Relaxed structures: Pm-3m TmAu(110) on Ia-3 In2O3(110)

4 cells of TmAu(110) on 1 of In2O3(110), with [1-1-2] along [1-1-1]; the film is strained by +2.2% and +2.2% in the plane and −2.1% along its normal. The learned potential PET-MAD placed the film on the substrate, for up to three pairs of terminations. DFT then relaxed up to 6 Å on each side of the interface, with the rest of the substrate held and the rest of the film rigid, and the same atoms of each slab alone.

The interface (20 Au, 48 In, 72 O and 20 Tm atoms), relaxed in r2SCAN+rVV10:
160
Lattice="8.7904 0 0 -2.9301 8.2877 0 0 0 46.08" pbc="T T F"
O 7.971 2.082 6.834
O 5.238 4.043 6.776
O 3.271 1.745 7.006
O 2.665 6.654 7.005
In 1.256 2.319 7.074
In -1.455 4.167 7.196
In 1.458 8.286 7.188
O 0.714 4.318 7.288
O -2.014 6.248 7.309
In 4.649 6.015 7.365
In 4.574 2.972 8.517
O 0.418 7.234 8.703
O 5.415 0.959 8.761
O 0.979 1.196 8.798
In 1.666 5.467 8.778
In 7.533 1.316 8.852
O 3.728 4.884 9.007
O 4.901 7.501 9.001
O 6.699 3.355 9.083
In -1.678 7.342 9.098
O 0.862 4.142 10.297
In 4.191 0.141 10.434
O 3.621 2.295 10.357
O 6.532 5.861 10.601
In 1.471 2.06 10.695
In 4.378 6.213 10.661
O 2.234 6.554 10.697
O 8.112 1.843 10.929
In -1.255 3.996 10.911
O -0.832 8.263 10.982
In 1.661 5.041 12.202
O 5.007 0.755 12.283
O 3.887 4.938 12.343
O 5.007 7.531 12.28
In 4.199 2.83 12.443
In -1.662 6.974 12.443
O 6.29 3.239 12.543
O 1.973 2.9 12.603
O -0.429 5.159 12.607
In 7.129 1.175 12.684
O -0.69 8.175 13.914
O 1.973 6.181 13.978
In 4.199 6.355 13.997
In 4.395 0 14.237
O -0.429 2.224 14.174
In -1.465 4.144 14.237
O 6.29 6.064 14.301
In 1.661 1.933 14.478
O 3.887 2.107 14.497
O 6.55 0.113 14.561
In -1.269 7.113 15.791
O 6.29 3.129 15.868
O -0.429 5.049 15.932
O 3.887 5.387 15.872
In 7.522 1.314 16.032
In 1.661 5.458 16.032
O 1.973 3.35 16.131
O 0.853 0.757 16.195
O 0.853 7.533 16.192
In 4.199 3.247 16.272
O 3.783 8.286 17.503
In 7.129 4.283 17.585
O -2.24 6.439 17.567
O 3.62 1.735 17.762
In 1.465 2.072 17.826
In 4.395 6.216 17.826
O -0.69 2.408 17.89
O 5.007 4.146 18.149
O 2.24 5.992 18.086
In 1.661 8.149 18.067
In 7.522 0.897 19.38
O 0.957 0.794 19.521
O 2.077 3.387 19.457
O -0.853 4.899 19.461
In 4.199 2.83 19.62
In -1.662 6.974 19.62
O 0.429 7.383 19.72
O 5.431 1.015 19.784
O 4.903 7.044 19.78
In 1.269 5.319 19.861
O 5.17 4.031 21.091
O 7.833 2.037 21.155
In 1.269 2.211 21.174
In 4.395 0 21.415
In -1.465 4.144 21.415
O 2.501 6.368 21.351
O 3.36 1.92 21.479
O 0.69 4.257 21.738
In 4.592 6.077 21.655
O -1.973 6.25 21.674
O 0.962 1.246 23.045
In 4.589 2.959 22.967
O 5.42 0.91 23.13
O 0.434 7.282 23.053
In 7.513 1.301 23.172
In 1.655 5.461 23.208
O 4.9 7.488 23.306
O 6.71 3.391 23.352
O 3.776 4.879 23.369
In -1.656 7.4 23.428
O 0.88 4.159 24.727
In 4.214 0.127 24.788
O 3.659 2.278 24.811
O 6.573 5.93 24.946
In 1.465 2.086 24.975
In 4.391 6.184 24.974
O 2.237 6.55 25.06
O 8.085 1.813 25.207
In -1.265 4.021 25.188
O 2.095 0.031 25.314
In 1.631 5.092 26.641
O 3.879 4.922 26.679
O 4.873 7.385 26.705
O 4.984 0.625 26.806
In 4.172 2.813 26.836
O 6.279 3.296 26.805
In -1.627 7.045 26.779
In 7.165 1.151 26.96
O 1.807 2.785 26.987
O -0.509 5.04 26.982
Tm 4.329 6.169 28.402
Tm 7.247 4.096 28.58
Tm 4.469 0.146 28.815
Tm 1.527 2.188 28.943
Au 1.637 5.487 29.389
Au -1.352 7.48 29.391
Au 4.325 3.068 29.542
Au 7.469 1.245 29.561
Au 5.847 5.249 31.154
Au 0.006 3.23 31.444
Au 2.942 7.41 31.466
Au 2.945 1.06 31.575
Tm 2.939 4.317 31.633
Tm -0.026 6.262 31.608
Tm 5.906 2.187 31.684
Tm -2.907 8.265 31.66
Tm 4.421 0.083 34.001
Au 7.352 1.119 34.001
Tm 1.491 2.155 34.001
Au 4.421 3.191 34.001
Tm -1.439 4.226 34.001
Au 1.491 5.262 34.001
Tm 4.421 6.298 34.001
Au -1.439 7.334 34.001
Tm 0.019 0.079 36.507
Tm 5.879 2.151 36.507
Tm 2.949 4.223 36.507
Tm 0.019 6.295 36.507
Au 2.943 1.118 36.648
Au 0.013 3.19 36.648
Au 5.873 5.262 36.648
Au 2.943 7.334 36.648
Au 7.339 1.119 38.838
Au 4.409 3.191 38.838
Au 1.479 5.262 38.838
Au -1.451 7.334 38.838
Tm 4.414 0.086 39.092
Tm 1.484 2.158 39.092
Tm -1.447 4.23 39.092
Tm 4.414 6.302 39.092

The strained slab of Pm-3m TmAu(110) alone (20 Au and 20 Tm atoms), relaxed in r2SCAN+rVV10:
40
Lattice="8.7904 0 0 -2.9301 8.2877 0 0 0 24" pbc="T T F"
Tm 4.418 0.044 7.099
Tm 1.488 2.116 7.103
Tm -1.441 4.189 7.099
Tm 4.419 6.261 7.102
Au 7.349 1.079 7.325
Au 4.418 3.152 7.325
Au 1.488 5.223 7.325
Au -1.444 7.295 7.325
Au 2.952 1.077 9.5
Au 0.016 3.154 9.501
Au 5.883 5.221 9.502
Au 2.946 7.297 9.499
Tm 0.023 0.044 9.581
Tm 5.883 2.116 9.579
Tm 2.954 4.188 9.58
Tm 0.023 6.26 9.579
Tm 4.422 0.044 11.988
Au 7.352 1.08 11.988
Tm 1.492 2.116 11.988
Au 4.422 3.152 11.988
Tm -1.438 4.188 11.988
Au 1.492 5.224 11.988
Tm 4.422 6.26 11.988
Au -1.438 7.296 11.988
Tm 0.019 0.041 14.494
Tm 5.88 2.112 14.494
Tm 2.95 4.184 14.494
Tm 0.019 6.256 14.494
Au 2.943 1.079 14.634
Au 0.013 3.151 14.634
Au 5.873 5.223 14.634
Au 2.943 7.295 14.634
Au 7.34 1.08 16.824
Au 4.409 3.152 16.824
Au 1.479 5.224 16.824
Au -1.451 7.296 16.824
Tm 4.414 0.047 17.078
Tm 1.484 2.119 17.078
Tm -1.446 4.191 17.078
Tm 4.414 6.263 17.078

The interface (20 Au, 48 In, 72 O and 20 Tm atoms), relaxed in r2SCAN+rVV10:
160
Lattice="8.7904 0 0 -2.9301 8.2877 0 0 0 46.08" pbc="T T F"
O 0.32 7.02 6.847
O 0.902 1.306 6.855
O 5.418 1.057 6.955
O 3.664 4.838 7.025
In 4.798 3.086 7.071
O 6.845 3.385 7.101
In 1.691 5.518 7.121
O 5 7.516 7.145
In 7.545 1.299 7.155
In -1.684 7.495 7.293
O 0.865 4.147 8.436
In 4.213 0.156 8.472
O 3.604 2.319 8.592
O 6.551 5.867 8.723
In 4.423 6.233 8.711
In 1.469 2.082 8.77
O 2.29 6.598 8.867
In -1.246 4.022 9.019
O 2.134 0.012 9.122
O -0.659 1.901 9.153
O 5.002 0.757 10.411
In 1.678 5.042 10.356
O 3.889 4.952 10.431
O 5.015 7.529 10.416
In 4.196 2.835 10.619
In -1.663 6.976 10.581
O 1.969 2.919 10.746
O 6.278 3.258 10.683
O -0.416 5.165 10.732
In 7.112 1.171 10.842
O -0.69 8.175 12.046
O 1.973 6.181 12.109
In 4.199 6.355 12.128
O -0.429 2.224 12.305
In 4.395 0 12.369
In -1.465 4.144 12.369
O 6.29 6.064 12.433
In 1.661 1.933 12.609
O 3.887 2.107 12.628
O 6.55 0.113 12.692
In -1.269 7.113 13.922
O 6.29 3.129 14
O 3.887 5.387 14.003
O -0.429 5.049 14.063
In 7.522 1.314 14.163
In 1.661 5.458 14.163
O 0.853 0.757 14.327
O 1.973 3.35 14.263
O 0.853 7.533 14.323
In 4.199 3.247 14.404
O 3.783 8.286 15.634
In 7.129 4.283 15.717
O -2.24 6.439 15.698
O 3.62 1.735 15.894
In 1.465 2.072 15.957
O -0.69 2.408 16.021
In 4.395 6.216 15.957
O 2.24 5.992 16.217
In 1.661 8.149 16.198
O 5.007 4.146 16.281
In 7.522 0.897 17.511
O 2.077 3.387 17.588
O -0.853 4.899 17.592
O 0.957 0.794 17.652
In 4.199 2.83 17.752
In -1.662 6.974 17.752
O 5.431 1.015 17.915
O 4.903 7.044 17.912
O 0.429 7.383 17.852
In 1.269 5.319 17.992
O 5.17 4.031 19.223
O 7.833 2.037 19.287
In 1.269 2.211 19.305
In 4.395 0 19.546
In -1.465 4.144 19.546
O 2.501 6.368 19.482
O 3.36 1.92 19.61
In 4.592 6.077 19.787
O -1.973 6.25 19.806
O 0.69 4.257 19.869
In 4.592 2.969 21.1
O 5.431 0.905 21.241
O 0.957 1.243 21.181
O 0.429 7.272 21.177
In 7.522 1.314 21.34
In 1.661 5.458 21.34
O 4.903 7.494 21.44
O 6.713 3.389 21.5
O 3.783 4.901 21.504
In -1.661 7.391 21.581
O 0.861 4.145 22.819
In 4.192 0.137 22.878
O 3.631 2.292 22.869
In 1.466 2.077 23.106
O 6.551 5.9 23.083
In 4.39 6.22 23.133
O 2.227 6.555 23.212
In -1.255 4.021 23.346
O 8.106 1.836 23.385
O 2.08 0.016 23.489
In 1.65 5.063 24.699
O 4.95 0.732 24.786
O 3.843 4.965 24.849
O 4.958 7.473 24.797
In 4.241 2.87 24.88
In -1.682 7.031 24.941
O 2.01 2.9 25.038
O 6.337 3.239 24.992
In 7.089 1.109 25.111
O -0.439 5.177 25.071
O 2.17 0.008 26.579
O 1.77 6.071 26.642
In 4.196 6.252 26.587
In 4.348 0.033 26.738
O -0.483 1.911 26.671
In -1.446 4.142 26.681
O 6.373 6.207 26.786
In 1.646 2.125 26.914
O 6.474 0.05 27.046
O 4.27 2.307 26.959
Tm -1.463 7.227 28.408
Tm 7.41 1.229 28.522
Tm 1.542 5.323 28.611
Tm 4.333 3.074 28.853
Au 4.321 6.029 29.321
Au -1.386 4.224 29.353
Au 1.556 2.349 29.507
Au 1.329 8.225 29.475
Au 5.843 8.249 30.954
Au 5.851 1.988 31.308
Au -0.034 6.181 31.391
Au 2.872 4.162 31.514
Tm 2.999 7.266 31.542
Tm 2.826 0.991 31.604
Tm -0.098 3.089 31.613
Tm 5.87 5.218 31.554
Au 4.361 0.007 33.931
Tm 7.291 1.043 33.931
Au 1.431 2.079 33.931
Tm 4.361 3.115 33.931
Au 7.291 4.151 33.931
Tm 1.431 5.187 33.931
Au 4.361 6.223 33.931
Tm -1.499 7.259 33.931
Tm 2.889 1.04 36.437
Tm -0.041 3.112 36.437
Tm 5.819 5.184 36.437
Tm 2.889 7.256 36.437
Au 8.743 0.007 36.577
Au 5.813 2.079 36.577
Au 2.882 4.151 36.577
Au -0.048 6.222 36.577
Au 4.349 0.007 38.767
Au 1.418 2.079 38.767
Au 7.279 4.151 38.767
Au 4.349 6.223 38.767
Tm 7.283 1.046 39.022
Tm 4.353 3.119 39.022
Tm 1.423 5.19 39.022
Tm -1.507 7.262 39.022
